Relaxed structures: Fm-3m RbF(100) on P-4m2 AlInP2(001) [zincblende (100)]

2 cells of RbF(100) on 2 of AlInP2(001), with [010] along [110]; the film is strained by +1.2% and +1.2% in the plane and −0.2% along its normal. The learned potential PET-MAD placed the film on the substrate, for up to three pairs of terminations. DFT then relaxed up to 6 Å on each side of the interface, with the rest of the substrate held and the rest of the film rigid, and the same atoms of each slab alone.

The interface (8 Al, 14 F, 8 In, 16 P and 14 Rb atoms), relaxed in r2SCAN+rVV10:
60
Lattice="3.9996 3.9996 0 -3.9996 3.9996 0 0 0 53.76" pbc="T T F"
In -0.004 0.006 6.859
P -0.002 2.36 7.161
P -0.002 5.654 7.161
Al 1.999 2.001 8.521
Al 1.997 5.999 8.519
P -2.015 4.001 9.839
P 2.019 3.999 9.841
In 0 0 11.384
In 0 4 11.384
P 0 2 12.934
P 0 5.999 12.934
Al -2 2 14.228
Al 2 2 14.228
P -2 4 15.523
P 2 4 15.523
In 0 0 17.072
In 0 4 17.072
P 0 2 18.622
P 0 5.999 18.622
Al -2 2 19.916
Al 2 2 19.916
P -2 4 21.211
P 2 4 21.211
In 0 3.994 22.749
In 0 7.996 22.772
P 0.001 2.013 24.31
P 0.001 5.976 24.308
Al -1.997 5.993 25.613
Al 1.999 5.993 25.613
P -2.334 3.993 26.976
P 2.337 3.993 26.976
In 0.002 3.985 27.52
F 0.004 3.961 29.791
Rb -2 5.959 30.083
Rb 2.01 5.957 30.082
F 0.005 7.951 30.434
Rb 0.011 3.941 32.902
F -1.989 5.94 32.927
F 2.011 5.941 32.927
Rb 0.011 7.94 33.017
F 0.014 3.935 35.734
Rb -1.986 5.935 35.734
Rb 2.014 5.935 35.734
F 0.014 7.935 35.734
Rb 0.014 3.935 38.522
F -1.986 5.935 38.522
F 2.014 5.935 38.522
Rb 0.014 7.935 38.522
F 0.014 3.935 41.309
Rb -1.986 5.935 41.309
Rb 2.014 5.935 41.309
F 0.014 7.935 41.309
Rb 0.024 3.944 44.094
F -1.987 5.939 44.124
F 2.012 5.939 44.124
Rb 0.024 7.944 44.094
F 0.013 3.935 46.836
F 0.013 7.934 46.836
Rb -1.986 5.936 46.887
Rb 2.014 5.936 46.887

The strained slab of Fm-3m RbF(100) alone (14 F and 14 Rb atoms), relaxed in r2SCAN+rVV10:
28
Lattice="3.9996 3.9996 0 -3.9996 3.9996 0 0 0 30.24" pbc="T T F"
F 0.026 3.904 6.805
Rb -1.974 5.904 6.753
Rb 2.026 5.904 6.753
F 0.026 7.904 6.805
F -1.975 5.905 9.522
F 2.025 5.905 9.522
Rb 0.026 3.904 9.552
Rb 0.026 7.904 9.552
F 0.027 3.903 12.334
Rb -1.973 5.903 12.334
Rb 2.027 5.903 12.334
F 0.027 7.903 12.334
Rb 0.027 3.903 15.122
F -1.973 5.903 15.122
F 2.027 5.903 15.122
Rb 0.027 7.903 15.122
F 0.027 3.903 17.909
Rb -1.973 5.903 17.909
Rb 2.027 5.903 17.909
F 0.027 7.903 17.909
Rb 0.037 3.912 20.694
F -1.974 5.906 20.724
F 2.025 5.906 20.724
Rb 0.037 7.911 20.694
F 0.026 3.902 23.436
F 0.026 7.902 23.436
Rb -1.973 5.904 23.487
Rb 2.027 5.904 23.487
